Relaxed surfaces of Mn6Fe7 (R-3m)

Miller indices refer to the conventional cell with roughly a = 4.6 Å, c = 24.7 Å. A slab's termination, or an adsorbate's site, needn't be the most stable one. Unless it was free, the lattice is the bulk crystal's, which may come from another functional.

A (0001) slab (14 Fe and 12 Mn atoms, net moment 0.4 μB), relaxed in RPBE with the first 20 atoms held:
26
Lattice="4.7159 0 0 -2.3579 4.084 0 0 0 30.1479" pbc="T T F"
Mn 0 2.723 6.039
Mn 2.358 1.361 6.083
Mn 0 0 7.025
Fe -1.173 2.046 8.227
Fe 1.173 2.046 8.227
Fe 0 4.077 8.227
Mn 0 0 9.764
Fe 2.358 1.361 10.198
Mn 0 2.723 10.631
Fe 1.168 0.674 12.178
Fe 3.548 0.674 12.178
Fe 2.358 2.736 12.178
Mn 0 2.723 13.275
Mn 2.358 1.361 14.373
Mn 0 0 14.505
Mn 0 2.723 15.604
Fe 1.19 0.687 16.701
Fe 3.526 0.687 16.701
Fe 2.358 2.71 16.701
Mn 0 2.723 18.247
Fe 0 0 18.681
Mn 2.358 1.361 19.115
Fe 0 1.383 20.641
Fe -1.16 3.392 20.641
Fe 1.16 3.392 20.641
Mn 2.358 1.361 21.679

A (0001) slab with H added as an adsorbate (42 Fe, 1 H and 36 Mn atoms, net moment 1.1 μB), relaxed in RPBE with the first 60 atoms held:
79
Lattice="0 8.1681 0 -7.0738 4.084 0 0 0 30.1479" pbc="T T F"
Mn -4.716 2.723 6.039
Mn 0 2.723 6.039
Mn -2.358 6.807 6.039
Mn -2.358 1.361 6.083
Mn -4.716 5.445 6.083
Mn 0 5.445 6.083
Mn 0 0 7.025
Mn -2.358 4.084 7.025
Mn -4.716 8.168 7.025
Fe -3.543 2.046 8.227
Fe -1.173 2.046 8.227
Fe -4.716 4.077 8.227
Fe 0 4.077 8.227
Fe -5.901 6.13 8.227
Fe -3.531 6.13 8.227
Fe -1.185 6.13 8.227
Fe -2.358 8.161 8.227
Fe -5.889 10.214 8.227
Mn 0 0 9.764
Mn -2.358 4.084 9.764
Mn -4.716 8.168 9.764
Fe -2.358 1.361 10.198
Fe -4.716 5.445 10.198
Fe 0 5.445 10.198
Mn -4.716 2.723 10.631
Mn 0 2.723 10.631
Mn -2.358 6.807 10.631
Fe -1.168 0.674 12.178
Fe -2.358 2.736 12.178
Fe -5.906 4.758 12.178
Fe -3.526 4.758 12.178
Fe -1.19 4.758 12.178
Fe -4.716 6.82 12.178
Fe 0 6.82 12.178
Fe -5.884 8.842 12.178
Fe -3.548 8.842 12.178
Mn -4.716 2.723 13.275
Mn 0 2.723 13.275
Mn -2.358 6.807 13.275
Mn -2.358 1.361 14.373
Mn -4.716 5.445 14.373
Mn 0 5.445 14.373
Mn 0 0 14.505
Mn -2.358 4.084 14.505
Mn -4.716 8.168 14.505
Mn -4.716 2.723 15.604
Mn 0 2.723 15.604
Mn -2.358 6.807 15.604
Fe -1.19 0.687 16.701
Fe -2.358 2.71 16.701
Fe -5.884 4.771 16.701
Fe -3.548 4.771 16.701
Fe -1.168 4.771 16.701
Fe -4.716 6.794 16.701
Fe 0 6.794 16.701
Fe -5.906 8.855 16.701
Fe -3.526 8.855 16.701
Mn -4.716 2.723 18.247
Mn 0 2.723 18.247
Mn -2.358 6.807 18.247
Fe 0 0 18.681
Fe -2.358 4.084 18.681
Fe -4.716 8.168 18.681
Mn -2.36 1.363 19.111
Mn -4.716 5.443 19.111
Mn -7.072 9.531 19.111
Fe -1.16 3.39 20.632
Fe -7.071 5.468 20.632
Fe -2.36 5.468 20.632
Fe -5.916 7.478 20.632
Fe -3.516 7.478 20.632
Fe -1.198 7.474 20.632
Fe -5.888 3.399 20.682
Fe -3.544 3.399 20.682
Fe -4.716 9.538 20.682
Mn -2.321 1.34 21.665
Mn -0.037 5.424 21.665
Mn -4.716 5.488 21.665
H -4.716 2.723 21.842

A (0001) slab with H added as an adsorbate (42 Fe, 1 H and 36 Mn atoms, net moment 0.9 μB), relaxed in RPBE with the first 60 atoms held:
79
Lattice="0 8.1681 0 -7.0738 4.084 0 0 0 30.1479" pbc="T T F"
Mn -4.716 2.723 6.039
Mn 0 2.723 6.039
Mn -2.358 6.807 6.039
Mn -2.358 1.361 6.083
Mn -4.716 5.445 6.083
Mn 0 5.445 6.083
Mn 0 0 7.025
Mn -2.358 4.084 7.025
Mn -4.716 8.168 7.025
Fe -3.543 2.046 8.227
Fe -1.173 2.046 8.227
Fe -4.716 4.077 8.227
Fe 0 4.077 8.227
Fe -5.901 6.13 8.227
Fe -3.531 6.13 8.227
Fe -1.185 6.13 8.227
Fe -2.358 8.161 8.227
Fe -5.889 10.214 8.227
Mn 0 0 9.764
Mn -2.358 4.084 9.764
Mn -4.716 8.168 9.764
Fe -2.358 1.361 10.198
Fe -4.716 5.445 10.198
Fe 0 5.445 10.198
Mn -4.716 2.723 10.631
Mn 0 2.723 10.631
Mn -2.358 6.807 10.631
Fe -1.168 0.674 12.178
Fe -2.358 2.736 12.178
Fe -5.906 4.758 12.178
Fe -3.526 4.758 12.178
Fe -1.19 4.758 12.178
Fe -4.716 6.82 12.178
Fe 0 6.82 12.178
Fe -5.884 8.842 12.178
Fe -3.548 8.842 12.178
Mn -4.716 2.723 13.275
Mn 0 2.723 13.275
Mn -2.358 6.807 13.275
Mn -2.358 1.361 14.373
Mn -4.716 5.445 14.373
Mn 0 5.445 14.373
Mn 0 0 14.505
Mn -2.358 4.084 14.505
Mn -4.716 8.168 14.505
Mn -4.716 2.723 15.604
Mn 0 2.723 15.604
Mn -2.358 6.807 15.604
Fe -1.19 0.687 16.701
Fe -2.358 2.71 16.701
Fe -5.884 4.771 16.701
Fe -3.548 4.771 16.701
Fe -1.168 4.771 16.701
Fe -4.716 6.794 16.701
Fe 0 6.794 16.701
Fe -5.906 8.855 16.701
Fe -3.526 8.855 16.701
Mn -4.716 2.723 18.247
Mn 0 2.723 18.247
Mn -2.358 6.807 18.247
Fe 0 0 18.685
Fe -2.358 4.085 18.676
Fe -4.717 8.168 18.676
Mn -2.358 1.361 19.107
Mn -4.716 5.445 19.108
Mn 0 5.445 19.108
Fe -3.557 3.394 20.631
Fe -1.16 3.389 20.63
Fe -2.355 5.468 20.631
Fe -5.913 7.473 20.631
Fe -3.515 7.478 20.63
Fe -4.718 9.552 20.631
Fe 0 1.39 20.672
Fe -5.869 3.388 20.67
Fe -1.203 7.473 20.672
Mn -2.393 1.382 21.655
Mn 0 5.404 21.656
Mn -4.68 5.466 21.656
H 0 0 21.779

A (0001) slab with H added as an adsorbate (42 Fe, 1 H and 36 Mn atoms, net moment 0.2 μB), relaxed in RPBE with the first 60 atoms held:
79
Lattice="0 8.1681 0 -7.0738 4.084 0 0 0 30.1479" pbc="T T F"
Mn -2.358 1.361 5.969
Mn -4.716 5.445 5.969
Mn 0 5.445 5.969
Fe 0 1.383 7.007
Fe -5.876 3.392 7.007
Fe -3.556 3.392 7.007
Fe -1.16 3.392 7.007
Fe -2.358 5.467 7.007
Fe -5.914 7.476 7.007
Fe -3.518 7.476 7.007
Fe -1.198 7.476 7.007
Fe -4.716 9.552 7.007
Mn -2.358 1.361 8.533
Mn -4.716 5.445 8.533
Mn 0 5.445 8.533
Fe 0 0 8.967
Fe -2.358 4.084 8.967
Fe -4.716 8.168 8.967
Mn -4.716 2.723 9.4
Mn 0 2.723 9.4
Mn -2.358 6.807 9.4
Fe -1.19 0.687 10.947
Fe -2.358 2.71 10.947
Fe -5.884 4.771 10.947
Fe -3.548 4.771 10.947
Fe -1.168 4.771 10.947
Fe -4.716 6.794 10.947
Fe 0 6.794 10.947
Fe -5.906 8.855 10.947
Fe -3.526 8.855 10.947
Mn -4.716 2.723 12.044
Mn 0 2.723 12.044
Mn -2.358 6.807 12.044
Mn 0 0 13.142
Mn -2.358 4.084 13.142
Mn -4.716 8.168 13.142
Mn -2.358 1.361 13.275
Mn -4.716 5.445 13.275
Mn 0 5.445 13.275
Mn -4.716 2.723 14.373
Mn 0 2.723 14.373
Mn -2.358 6.807 14.373
Fe -1.168 0.674 15.47
Fe -2.358 2.736 15.47
Fe -5.906 4.758 15.47
Fe -3.526 4.758 15.47
Fe -1.19 4.758 15.47
Fe -4.716 6.82 15.47
Fe 0 6.82 15.47
Fe -5.884 8.842 15.47
Fe -3.548 8.842 15.47
Mn -4.716 2.723 17.017
Mn 0 2.723 17.017
Mn -2.358 6.807 17.017
Fe -2.358 1.361 17.45
Fe -4.716 5.445 17.45
Fe 0 5.445 17.45
Mn 0 0 17.883
Mn -2.358 4.084 17.883
Mn -4.716 8.168 17.883
Fe -3.545 2.055 19.417
Fe -1.175 2.051 19.438
Fe -4.718 4.088 19.421
Fe -0.006 4.076 19.438
Fe -5.909 6.134 19.405
Fe -3.541 6.126 19.421
Fe -1.194 6.127 19.417
Fe -2.366 8.164 19.418
Fe -5.895 10.219 19.418
Mn -2.373 4.093 20.629
Mn -4.712 8.184 20.586
Mn -0.012 8.157 20.586
Mn -4.72 2.744 21.607
Mn -4.777 5.481 21.601
Mn -0.008 5.451 21.563
Mn -7.038 6.786 21.629
Mn -2.378 6.799 21.607
Mn -2.367 9.534 21.563
H -5.927 6.145 22.828

A (0001) slab (42 Fe and 36 Mn atoms, net moment 0.9 μB), relaxed in RPBE with the first 60 atoms held:
78
Lattice="0 8.1681 0 -7.0738 4.084 0 0 0 30.1479" pbc="T T F"
Mn -4.716 2.723 6.039
Mn 0 2.723 6.039
Mn -2.358 6.807 6.039
Mn -2.358 1.361 6.083
Mn -4.716 5.445 6.083
Mn 0 5.445 6.083
Mn 0 0 7.025
Mn -2.358 4.084 7.025
Mn -4.716 8.168 7.025
Fe -3.543 2.046 8.227
Fe -1.173 2.046 8.227
Fe -4.716 4.077 8.227
Fe 0 4.077 8.227
Fe -5.901 6.13 8.227
Fe -3.531 6.13 8.227
Fe -1.185 6.13 8.227
Fe -2.358 8.161 8.227
Fe -5.889 10.214 8.227
Mn 0 0 9.764
Mn -2.358 4.084 9.764
Mn -4.716 8.168 9.764
Fe -2.358 1.361 10.198
Fe -4.716 5.445 10.198
Fe 0 5.445 10.198
Mn -4.716 2.723 10.631
Mn 0 2.723 10.631
Mn -2.358 6.807 10.631
Fe -1.168 0.674 12.178
Fe -2.358 2.736 12.178
Fe -5.906 4.758 12.178
Fe -3.526 4.758 12.178
Fe -1.19 4.758 12.178
Fe -4.716 6.82 12.178
Fe 0 6.82 12.178
Fe -5.884 8.842 12.178
Fe -3.548 8.842 12.178
Mn -4.716 2.723 13.275
Mn 0 2.723 13.275
Mn -2.358 6.807 13.275
Mn -2.358 1.361 14.373
Mn -4.716 5.445 14.373
Mn 0 5.445 14.373
Mn 0 0 14.505
Mn -2.358 4.084 14.505
Mn -4.716 8.168 14.505
Mn -4.716 2.723 15.604
Mn 0 2.723 15.604
Mn -2.358 6.807 15.604
Fe -1.19 0.687 16.701
Fe -2.358 2.71 16.701
Fe -5.884 4.771 16.701
Fe -3.548 4.771 16.701
Fe -1.168 4.771 16.701
Fe -4.716 6.794 16.701
Fe 0 6.794 16.701
Fe -5.906 8.855 16.701
Fe -3.526 8.855 16.701
Mn -4.716 2.723 18.247
Mn 0 2.723 18.247
Mn -2.358 6.807 18.247
Fe 0 0 18.681
Fe -2.357 4.084 18.681
Fe -4.716 8.168 18.681
Mn -2.358 1.361 19.115
Mn -4.716 5.446 19.115
Mn 0 5.445 19.115
Fe -0.001 1.384 20.641
Fe -5.877 3.393 20.644
Fe -3.555 3.393 20.644
Fe -1.159 3.393 20.641
Fe -2.357 5.468 20.641
Fe -5.914 7.476 20.641
Fe -3.518 7.476 20.641
Fe -1.199 7.477 20.641
Fe -4.716 9.55 20.644
Mn -2.355 1.36 21.679
Mn -4.716 5.448 21.679
Mn -0.002 5.444 21.679

A (0001) slab with O added as an adsorbate (42 Fe, 36 Mn and 1 O atoms, net moment 0.5 μB), relaxed in RPBE with the first 60 atoms held:
79
Lattice="0 8.1681 0 -7.0738 4.084 0 0 0 30.1479" pbc="T T F"
Mn -2.358 1.361 5.969
Mn -4.716 5.445 5.969
Mn 0 5.445 5.969
Fe 0 1.383 7.007
Fe -5.876 3.392 7.007
Fe -3.556 3.392 7.007
Fe -1.16 3.392 7.007
Fe -2.358 5.467 7.007
Fe -5.914 7.476 7.007
Fe -3.518 7.476 7.007
Fe -1.198 7.476 7.007
Fe -4.716 9.552 7.007
Mn -2.358 1.361 8.533
Mn -4.716 5.445 8.533
Mn 0 5.445 8.533
Fe 0 0 8.967
Fe -2.358 4.084 8.967
Fe -4.716 8.168 8.967
Mn -4.716 2.723 9.4
Mn 0 2.723 9.4
Mn -2.358 6.807 9.4
Fe -1.19 0.687 10.947
Fe -2.358 2.71 10.947
Fe -5.884 4.771 10.947
Fe -3.548 4.771 10.947
Fe -1.168 4.771 10.947
Fe -4.716 6.794 10.947
Fe 0 6.794 10.947
Fe -5.906 8.855 10.947
Fe -3.526 8.855 10.947
Mn -4.716 2.723 12.044
Mn 0 2.723 12.044
Mn -2.358 6.807 12.044
Mn 0 0 13.142
Mn -2.358 4.084 13.142
Mn -4.716 8.168 13.142
Mn -2.358 1.361 13.275
Mn -4.716 5.445 13.275
Mn 0 5.445 13.275
Mn -4.716 2.723 14.373
Mn 0 2.723 14.373
Mn -2.358 6.807 14.373
Fe -1.168 0.674 15.47
Fe -2.358 2.736 15.47
Fe -5.906 4.758 15.47
Fe -3.526 4.758 15.47
Fe -1.19 4.758 15.47
Fe -4.716 6.82 15.47
Fe 0 6.82 15.47
Fe -5.884 8.842 15.47
Fe -3.548 8.842 15.47
Mn -4.716 2.723 17.017
Mn 0 2.723 17.017
Mn -2.358 6.807 17.017
Fe -2.358 1.361 17.45
Fe -4.716 5.445 17.45
Fe 0 5.445 17.45
Mn 0 0 17.883
Mn -2.358 4.084 17.883
Mn -4.716 8.168 17.883
Fe -1.16 2.027 19.436
Fe -3.531 2.052 19.432
Fe -4.708 4.075 19.413
Fe -0.006 4.07 19.399
Fe -5.899 6.125 19.427
Fe -3.528 6.132 19.398
Fe -1.182 6.128 19.42
Fe -2.347 8.159 19.436
Fe -5.878 10.203 19.379
Mn -2.348 4.091 20.621
Mn -4.714 8.172 20.6
Mn -7.042 4.075 20.743
Mn -2.367 1.396 21.576
Mn -4.723 2.736 21.628
Mn -0.008 5.438 21.567
Mn -4.674 5.511 21.553
Mn -2.417 6.806 21.609
Mn -7.069 6.885 21.599
O -6.481 11.141 22.34

A (0001) slab with O added as an adsorbate (42 Fe, 36 Mn and 1 O atoms), relaxed in RPBE with the first 60 atoms held:
79
Lattice="0 8.1681 0 -7.0738 4.084 0 0 0 30.1479" pbc="T T F"
Mn -2.358 1.361 5.969
Mn -4.716 5.445 5.969
Mn 0 5.445 5.969
Fe 0 1.383 7.007
Fe -5.876 3.392 7.007
Fe -3.556 3.392 7.007
Fe -1.16 3.392 7.007
Fe -2.358 5.467 7.007
Fe -5.914 7.476 7.007
Fe -3.518 7.476 7.007
Fe -1.198 7.476 7.007
Fe -4.716 9.552 7.007
Mn -2.358 1.361 8.533
Mn -4.716 5.445 8.533
Mn 0 5.445 8.533
Fe 0 0 8.967
Fe -2.358 4.084 8.967
Fe -4.716 8.168 8.967
Mn -4.716 2.723 9.4
Mn 0 2.723 9.4
Mn -2.358 6.807 9.4
Fe -1.19 0.687 10.947
Fe -2.358 2.71 10.947
Fe -5.884 4.771 10.947
Fe -3.548 4.771 10.947
Fe -1.168 4.771 10.947
Fe -4.716 6.794 10.947
Fe 0 6.794 10.947
Fe -5.906 8.855 10.947
Fe -3.526 8.855 10.947
Mn -4.716 2.723 12.044
Mn 0 2.723 12.044
Mn -2.358 6.807 12.044
Mn 0 0 13.142
Mn -2.358 4.084 13.142
Mn -4.716 8.168 13.142
Mn -2.358 1.361 13.275
Mn -4.716 5.445 13.275
Mn 0 5.445 13.275
Mn -4.716 2.723 14.373
Mn 0 2.723 14.373
Mn -2.358 6.807 14.373
Fe -1.168 0.674 15.47
Fe -2.358 2.736 15.47
Fe -5.906 4.758 15.47
Fe -3.526 4.758 15.47
Fe -1.19 4.758 15.47
Fe -4.716 6.82 15.47
Fe 0 6.82 15.47
Fe -5.884 8.842 15.47
Fe -3.548 8.842 15.47
Mn -4.716 2.723 17.017
Mn 0 2.723 17.017
Mn -2.358 6.807 17.017
Fe -2.358 1.361 17.45
Fe -4.716 5.445 17.45
Fe 0 5.445 17.45
Mn 0 0 17.883
Mn -2.358 4.084 17.883
Mn -4.716 8.168 17.883
Fe -3.545 2.053 19.41
Fe -1.169 2.051 19.441
Fe -4.716 4.088 19.416
Fe -0.003 4.071 19.441
Fe -5.907 6.133 19.422
Fe -3.541 6.124 19.416
Fe -1.193 6.127 19.41
Fe -2.369 8.163 19.421
Fe -5.896 10.222 19.421
Mn -2.38 4.097 20.614
Mn -0.017 8.147 20.566
Mn -4.706 8.194 20.566
Mn -2.373 1.385 21.563
Mn -4.706 2.754 21.59
Mn -0.029 5.447 21.563
Mn -2.38 6.782 21.59
Mn -0.01 2.728 21.695
Mn -4.728 5.452 21.669
O -5.903 6.131 22.868

A (0001) slab with CO added as an adsorbate (1 C, 42 Fe, 36 Mn and 1 O atoms, net moment 1.7 μB), relaxed in RPBE with the first 60 atoms held:
80
Lattice="0 8.1681 0 -7.0738 4.084 0 0 0 30.1479" pbc="T T F"
Mn -4.716 2.723 6.039
Mn 0 2.723 6.039
Mn -2.358 6.807 6.039
Mn -2.358 1.361 6.083
Mn -4.716 5.445 6.083
Mn 0 5.445 6.083
Mn 0 0 7.025
Mn -2.358 4.084 7.025
Mn -4.716 8.168 7.025
Fe -3.543 2.046 8.227
Fe -1.173 2.046 8.227
Fe -4.716 4.077 8.227
Fe 0 4.077 8.227
Fe -5.901 6.13 8.227
Fe -3.531 6.13 8.227
Fe -1.185 6.13 8.227
Fe -2.358 8.161 8.227
Fe -5.889 10.214 8.227
Mn 0 0 9.764
Mn -2.358 4.084 9.764
Mn -4.716 8.168 9.764
Fe -2.358 1.361 10.198
Fe -4.716 5.445 10.198
Fe 0 5.445 10.198
Mn -4.716 2.723 10.631
Mn 0 2.723 10.631
Mn -2.358 6.807 10.631
Fe -1.168 0.674 12.178
Fe -2.358 2.736 12.178
Fe -5.906 4.758 12.178
Fe -3.526 4.758 12.178
Fe -1.19 4.758 12.178
Fe -4.716 6.82 12.178
Fe 0 6.82 12.178
Fe -5.884 8.842 12.178
Fe -3.548 8.842 12.178
Mn -4.716 2.723 13.275
Mn 0 2.723 13.275
Mn -2.358 6.807 13.275
Mn -2.358 1.361 14.373
Mn -4.716 5.445 14.373
Mn 0 5.445 14.373
Mn 0 0 14.505
Mn -2.358 4.084 14.505
Mn -4.716 8.168 14.505
Mn -4.716 2.723 15.604
Mn 0 2.723 15.604
Mn -2.358 6.807 15.604
Fe -1.19 0.687 16.701
Fe -2.358 2.71 16.701
Fe -5.884 4.771 16.701
Fe -3.548 4.771 16.701
Fe -1.168 4.771 16.701
Fe -4.716 6.794 16.701
Fe 0 6.794 16.701
Fe -5.906 8.855 16.701
Fe -3.526 8.855 16.701
Mn -4.716 2.723 18.247
Mn 0 2.723 18.247
Mn -2.358 6.807 18.247
Fe 0 0 18.68
Fe -2.358 4.084 18.672
Fe -4.716 8.168 18.68
Mn -4.72 5.448 19.111
Mn -7.07 9.532 19.111
Mn -2.358 9.525 19.111
Fe -0.003 1.387 20.636
Fe -5.872 3.393 20.636
Fe -5.918 7.477 20.636
Fe -3.516 7.473 20.636
Fe -1.2 7.473 20.636
Fe -4.713 9.555 20.636
Fe -3.552 3.395 20.653
Fe -1.164 3.395 20.653
Fe -2.358 5.462 20.653
Mn -4.729 5.453 21.664
Mn -7.061 9.537 21.664
Mn -2.358 9.516 21.663
C -2.358 4.074 22.152
O -2.358 4.079 23.371

A (0001) slab with CO added as an adsorbate (1 C, 42 Fe, 36 Mn and 1 O atoms, net moment 1.4 μB), relaxed in RPBE with the first 60 atoms held:
80
Lattice="0 8.1681 0 -7.0738 4.084 0 0 0 30.1479" pbc="T T F"
Mn -2.358 1.361 5.969
Mn -4.716 5.445 5.969
Mn 0 5.445 5.969
Fe 0 1.383 7.007
Fe -5.876 3.392 7.007
Fe -3.556 3.392 7.007
Fe -1.16 3.392 7.007
Fe -2.358 5.467 7.007
Fe -5.914 7.476 7.007
Fe -3.518 7.476 7.007
Fe -1.198 7.476 7.007
Fe -4.716 9.552 7.007
Mn -2.358 1.361 8.533
Mn -4.716 5.445 8.533
Mn 0 5.445 8.533
Fe 0 0 8.967
Fe -2.358 4.084 8.967
Fe -4.716 8.168 8.967
Mn -4.716 2.723 9.4
Mn 0 2.723 9.4
Mn -2.358 6.807 9.4
Fe -1.19 0.687 10.947
Fe -2.358 2.71 10.947
Fe -5.884 4.771 10.947
Fe -3.548 4.771 10.947
Fe -1.168 4.771 10.947
Fe -4.716 6.794 10.947
Fe 0 6.794 10.947
Fe -5.906 8.855 10.947
Fe -3.526 8.855 10.947
Mn -4.716 2.723 12.044
Mn 0 2.723 12.044
Mn -2.358 6.807 12.044
Mn 0 0 13.142
Mn -2.358 4.084 13.142
Mn -4.716 8.168 13.142
Mn -2.358 1.361 13.275
Mn -4.716 5.445 13.275
Mn 0 5.445 13.275
Mn -4.716 2.723 14.373
Mn 0 2.723 14.373
Mn -2.358 6.807 14.373
Fe -1.168 0.674 15.47
Fe -2.358 2.736 15.47
Fe -5.906 4.758 15.47
Fe -3.526 4.758 15.47
Fe -1.19 4.758 15.47
Fe -4.716 6.82 15.47
Fe 0 6.82 15.47
Fe -5.884 8.842 15.47
Fe -3.548 8.842 15.47
Mn -4.716 2.723 17.017
Mn 0 2.723 17.017
Mn -2.358 6.807 17.017
Fe -2.358 1.361 17.45
Fe -4.716 5.445 17.45
Fe 0 5.445 17.45
Mn 0 0 17.883
Mn -2.358 4.084 17.883
Mn -4.716 8.168 17.883
Fe -3.538 2.045 19.436
Fe -1.169 2.047 19.409
Fe -4.719 4.08 19.436
Fe 0 4.072 19.408
Fe -5.904 6.131 19.409
Fe -3.536 6.129 19.436
Fe -1.183 6.124 19.436
Fe -2.355 8.164 19.436
Fe -5.891 10.208 19.436
Mn -2.371 4.09 20.609
Mn -4.703 8.174 20.609
Mn 0 8.153 20.61
Mn 0 2.725 21.444
Mn -2.237 1.431 21.604
Mn 0 5.303 21.606
Mn -4.837 5.515 21.604
Mn -2.357 6.805 21.634
Mn -4.717 10.89 21.634
C 0 2.758 23.275
O 0 2.777 24.451

A (0001) slab with CO2H added as an adsorbate (1 C, 42 Fe, 1 H, 36 Mn and 2 O atoms, net moment 0.8 μB), relaxed in r2SCAN with the first 60 atoms held:
82
Lattice="0 8.2048 0 -7.1056 4.1024 0 0 0 30.305" pbc="T T F"
Mn 0 0 6.032
Mn -2.369 4.102 6.032
Mn -4.737 8.205 6.032
Mn -4.737 2.735 6.07
Mn 0 2.735 6.07
Mn -2.369 6.837 6.07
Mn -2.369 1.367 7.007
Mn -4.737 5.47 7.007
Mn 0 5.47 7.007
Fe 0 1.354 8.261
Fe -5.933 3.425 8.261
Fe -3.541 3.425 8.261
Fe -1.196 3.425 8.261
Fe -2.369 5.457 8.261
Fe -5.91 7.528 8.261
Fe -3.564 7.528 8.261
Fe -1.173 7.528 8.261
Fe -4.737 9.559 8.261
Mn -2.369 1.367 9.812
Mn -4.737 5.47 9.812
Mn 0 5.47 9.812
Fe -4.737 2.735 10.227
Fe 0 2.735 10.227
Fe -2.369 6.837 10.227
Mn 0 0 10.643
Mn -2.369 4.102 10.643
Mn -4.737 8.205 10.643
Fe -3.538 2.043 12.194
Fe -1.199 2.043 12.194
Fe -4.737 4.12 12.194
Fe 0 4.12 12.194
Fe -5.906 6.145 12.194
Fe -3.568 6.145 12.194
Fe -1.169 6.145 12.194
Fe -2.369 8.222 12.194
Fe -5.936 10.247 12.194
Mn 0 0 13.323
Mn -2.369 4.102 13.323
Mn -4.737 8.205 13.323
Mn -4.737 2.735 14.482
Mn 0 2.735 14.482
Mn -2.369 6.837 14.482
Mn -2.369 1.367 14.565
Mn -4.737 5.47 14.565
Mn 0 5.47 14.565
Mn 0 0 15.724
Mn -2.369 4.102 15.724
Mn -4.737 8.205 15.724
Fe -3.568 2.06 16.853
Fe -1.169 2.06 16.853
Fe -4.737 4.085 16.853
Fe 0 4.085 16.853
Fe -5.936 6.162 16.853
Fe -3.538 6.162 16.853
Fe -1.199 6.162 16.853
Fe -2.369 8.188 16.853
Fe -5.906 10.265 16.853
Mn 0 0 18.404
Mn -2.369 4.102 18.404
Mn -4.737 8.205 18.404
Fe -2.376 1.372 18.82
Fe -4.735 5.47 18.819
Fe -0.006 5.473 18.82
Mn -0.005 2.738 19.23
Mn -2.37 6.847 19.258
Mn -4.746 10.937 19.262
Fe -1.175 0.678 20.788
Fe -2.392 2.77 20.784
Fe -5.936 4.783 20.785
Fe -1.231 4.797 20.786
Fe -4.732 6.857 20.786
Fe -0.003 6.859 20.787
Fe -5.911 8.889 20.791
Fe -3.58 8.891 20.784
Fe -3.558 4.788 20.948
Mn -0.012 2.746 21.865
Mn -2.33 6.929 21.978
Mn -4.791 10.87 22.006
C -3.651 4.709 22.823
O -4.188 3.818 23.545
O -3.057 5.729 23.587
H -3.198 5.568 24.535

A (0001) slab (42 Fe and 36 Mn atoms, net moment 0.1 μB), relaxed in r2SCAN with the first 60 atoms held:
78
Lattice="0 8.2048 0 -7.1056 4.1024 0 0 0 30.305" pbc="T T F"
Mn 0 0 6.032
Mn -2.369 4.102 6.032
Mn -4.737 8.205 6.032
Mn -4.737 2.735 6.07
Mn 0 2.735 6.07
Mn -2.369 6.837 6.07
Mn -2.369 1.367 7.007
Mn -4.737 5.47 7.007
Mn 0 5.47 7.007
Fe 0 1.354 8.261
Fe -5.933 3.425 8.261
Fe -3.541 3.425 8.261
Fe -1.196 3.425 8.261
Fe -2.369 5.457 8.261
Fe -5.91 7.528 8.261
Fe -3.564 7.528 8.261
Fe -1.173 7.528 8.261
Fe -4.737 9.559 8.261
Mn -2.369 1.367 9.812
Mn -4.737 5.47 9.812
Mn 0 5.47 9.812
Fe -4.737 2.735 10.227
Fe 0 2.735 10.227
Fe -2.369 6.837 10.227
Mn 0 0 10.643
Mn -2.369 4.102 10.643
Mn -4.737 8.205 10.643
Fe -3.538 2.043 12.194
Fe -1.199 2.043 12.194
Fe -4.737 4.12 12.194
Fe 0 4.12 12.194
Fe -5.906 6.145 12.194
Fe -3.568 6.145 12.194
Fe -1.169 6.145 12.194
Fe -2.369 8.222 12.194
Fe -5.936 10.247 12.194
Mn 0 0 13.323
Mn -2.369 4.102 13.323
Mn -4.737 8.205 13.323
Mn -4.737 2.735 14.482
Mn 0 2.735 14.482
Mn -2.369 6.837 14.482
Mn -2.369 1.367 14.565
Mn -4.737 5.47 14.565
Mn 0 5.47 14.565
Mn 0 0 15.724
Mn -2.369 4.102 15.724
Mn -4.737 8.205 15.724
Fe -3.568 2.06 16.853
Fe -1.169 2.06 16.853
Fe -4.737 4.085 16.853
Fe 0 4.085 16.853
Fe -5.936 6.162 16.853
Fe -3.538 6.162 16.853
Fe -1.199 6.162 16.853
Fe -2.369 8.188 16.853
Fe -5.906 10.265 16.853
Mn 0 0 18.404
Mn -2.369 4.102 18.404
Mn -4.737 8.205 18.404
Fe -2.367 1.368 18.827
Fe -4.737 5.47 18.828
Fe 0 5.469 18.827
Mn 0 2.736 19.237
Mn -2.367 6.839 19.237
Mn -4.738 10.938 19.237
Fe -2.372 2.758 20.801
Fe -5.94 4.776 20.801
Fe -3.539 4.777 20.817
Fe -1.208 4.783 20.802
Fe -4.732 6.861 20.8
Fe -5.904 8.879 20.802
Fe -3.573 8.884 20.803
Fe -1.168 8.876 20.801
Fe -7.105 10.961 20.803
Mn 0 2.736 21.933
Mn -2.367 6.846 21.942
Mn -4.742 10.937 21.945
